Relaxed surfaces of Li2Rh2C (P4/mmm)

Miller indices refer to the conventional cell with roughly a = 4.0 Å, c = 4.1 Å. A slab's termination, or an adsorbate's site, needn't be the most stable one. Unless it was free, the lattice is the bulk crystal's, which may come from another functional.

A (001) slab (8 C, 16 Li and 16 Rh atoms), relaxed in r2SCAN with the first 20 atoms held:
40
Lattice="5.5584 0 0 0 5.5584 0 0 0 28.7496" pbc="T T F"
Li 0 0 11.287
Li 2.779 0 11.287
Li 0 2.779 11.287
Li 2.779 2.779 11.287
C 0 0 13.346
Rh 1.39 1.39 13.346
Rh 4.169 1.39 13.346
C 2.779 2.779 13.346
Rh 1.39 4.169 13.346
Rh 4.169 4.169 13.346
Li 0 0 15.404
Li 2.779 0 15.404
Li 0 2.779 15.404
Li 2.779 2.779 15.404
C 0 0 17.463
Rh 1.39 1.39 17.463
Rh 4.169 1.39 17.463
C 2.779 2.779 17.463
Rh 1.39 4.169 17.463
Rh 4.169 4.169 17.463
Li 0 0 7.179
Li 2.779 2.779 7.179
Li 2.779 0 7.575
Li 0 2.779 7.575
C 0 0 9.237
Rh 1.389 1.39 9.167
Rh 4.168 1.389 9.167
C 2.779 2.779 9.237
Rh 1.39 4.169 9.167
Rh 4.169 4.168 9.167
Li 2.779 0 19.421
Li 0 2.779 19.421
Li 0 0 19.614
Li 2.779 2.779 19.614
Rh 1.743 1.036 21.614
Rh 4.522 1.743 21.614
Rh 1.036 3.816 21.614
Rh 3.816 4.522 21.614
C 0 0 21.723
C 2.779 2.779 21.723

A (001) slab (16 C, 32 Li and 32 Rh atoms), relaxed in r2SCAN:
80
Lattice="7.8607 0 0 0 7.8607 0 0 0 30.8081" pbc="T T F"
Li 0.545 0.145 7.23
Li 0.545 3.834 7.23
Li 5.107 1.99 7.287
Li 5.649 5.92 7.366
C 3.862 0.035 9.068
Rh 5.846 0.406 9.071
Rh 3.392 1.99 9.119
Rh 5.846 3.573 9.071
C 3.862 3.944 9.068
Rh 7.395 5.92 9.146
C 7.821 0.013 9.18
Rh 0.367 1.99 9.156
C 7.821 3.966 9.18
Rh 1.926 4.406 9.25
Rh 4.245 5.92 9.27
Rh 1.926 7.434 9.25
Li 3.925 0.091 11.188
Li 3.925 3.888 11.188
Li 5.941 1.99 11.32
Li 0.03 4.006 11.253
Li 0.03 7.834 11.253
Li 1.939 1.99 11.382
Li 5.85 5.92 11.397
Li 2.04 5.92 11.451
C 0.007 0.025 13.325
C 3.938 0.024 13.294
Rh 5.903 0.065 13.306
Rh 0.043 1.99 13.322
Rh 3.904 1.99 13.303
Rh 5.903 3.914 13.306
C 0.007 3.954 13.325
Rh 1.973 3.988 13.345
C 3.938 3.955 13.294
Rh 3.977 5.92 13.335
Rh 7.83 5.92 13.341
Rh 1.973 7.852 13.345
Li 0.009 0.025 15.389
Li 3.939 0.025 15.361
Li 1.975 1.99 15.382
Li 5.905 1.99 15.368
Li 0.009 3.954 15.389
Li 3.939 3.954 15.361
Li 1.974 5.92 15.381
Li 5.904 5.92 15.369
C 3.937 0.025 17.425
Rh 1.972 0.065 17.444
Rh 3.973 1.99 17.428
Rh 7.834 1.99 17.446
Rh 1.972 3.914 17.444
C 3.937 3.954 17.425
Rh 5.903 3.988 17.404
Rh 0.047 5.92 17.415
Rh 3.899 5.92 17.409
Rh 5.903 7.852 17.404
C 0.008 0.024 17.456
C 0.008 3.955 17.456
Li 5.97 5.92 19.299
Li 2.011 1.99 19.43
Li 5.869 1.99 19.368
Li 1.92 5.92 19.352
Li 3.961 4.006 19.497
Li 3.961 7.834 19.497
Li 7.855 0.091 19.562
Li 7.855 3.888 19.562
Rh 5.856 4.406 21.5
Rh 0.315 5.92 21.48
Rh 5.856 7.434 21.5
C 3.89 0.013 21.57
Rh 4.297 1.99 21.594
Rh 7.323 1.99 21.63
C 3.89 3.966 21.57
Rh 3.465 5.92 21.604
C 7.793 0.035 21.682
Rh 1.916 0.406 21.679
Rh 1.916 3.573 21.679
C 7.793 3.944 21.682
Li 1.718 5.92 23.383
Li 4.475 0.145 23.52
Li 1.177 1.99 23.463
Li 4.475 3.834 23.52
